Crystal record: ZrMnAu4 (C2/m)

ZrMnAu4 was derived from HfMnAu4 (C2/m; itself a constructed crystal) by replacing Hf by Zr.

How was it computed?
The DFT code relaxed the cell in r2SCAN, with the DFT code's soft PAW datasets, plane waves to 500 eV, Gaussian smearing of 0.1 eV. A copy was also relaxed with the hybrid HSE06 and PBEsol.

Computing times, on virtual CPUs of a shared AMD EPYC server
Method | k-points | One run
r2SCAN | 11×11×6 | 2.3 min on 2 CPUs
PBEsol | 11×11×6 | 2.2 min on 1 CPU
r2SCAN+rVV10 | 11×11×6 | 64 s on 2 CPUs
HSE06 | 9×9×5 | 60 s on 12 CPUs
PBEsol+DMFT (w2dynamics) | 10×10×6 | not given
One run is the wall time to compute the 6-atom cell from scratch, at fixed geometry with those k-points, plus any analysis of its bands, orbitals and charges, which differs between methods. DMFT's k-points and times are for primitive cells, which can have fewer atoms, and one run covers its bands and all the iterations of its loop.

The formation energy's elemental references include antiferromagnetic fcc Mn. HSE06 tends to make a metal's bands too wide and its moments too large, so a GGA is often nearer to measurement. The density of states is a broadened average over interpolated bands, and can be 20% or more from the value at the Fermi level itself. Bulk ZrMnAu4 was computed with parallel spins. At its relaxed geometry under PBEsol, the lower of two antiparallel starts ends within 15 meV per magnetic atom, so the true order is left open.

Where are the atoms?
The crystal is monoclinic (C2/m). Its primitive cell in extended XYZ format, in Å:
6
Lattice="-1.7768 4.6824 0.019 1.7768 4.6824 0.019 0 -2.4871 -6.4709" pbc="T T T"
Mn 0 -1.244 -3.235
Zr 0 0 0
Au 0 2.709 -1.104
Au 0 4.169 -5.329
Au 0 1.517 -4.276
Au 0 5.36 -2.156

What does the calculation predict?
Property | r2SCAN | HSE06 | PBEsol
Formation energy (eV/atom) | −0.482 | −0.494 | −0.340
Spin moment per atom (μB) | 0.74 | 0.77 | 0.70
Volume per atom (Å³) | 17.92 | 18.05 | 17.28
Bulk modulus (GPa) | n/a | 134 | 154
Density of states at E_F (states/eV per atom) | 0.36 | 0.30 | 0.43

It has no band gap in r2SCAN. It has none in HSE06 either. Dynamical mean-field theory (PBEsol+DMFT in w2dynamics; U = 6 eV and J = 0.76 eV on Mn d) describes the paramagnet at 600 K. Such results depend on U and J. The paramagnet is a bad metal, in which d electrons of Mn scatter too strongly to form quasiparticles, so it has no mass enhancement. It has unscreened d moments of up to 3.9 μB.

What is known of its stability?
At 0 K, r2SCAN finds no imaginary vibration at the zone centre.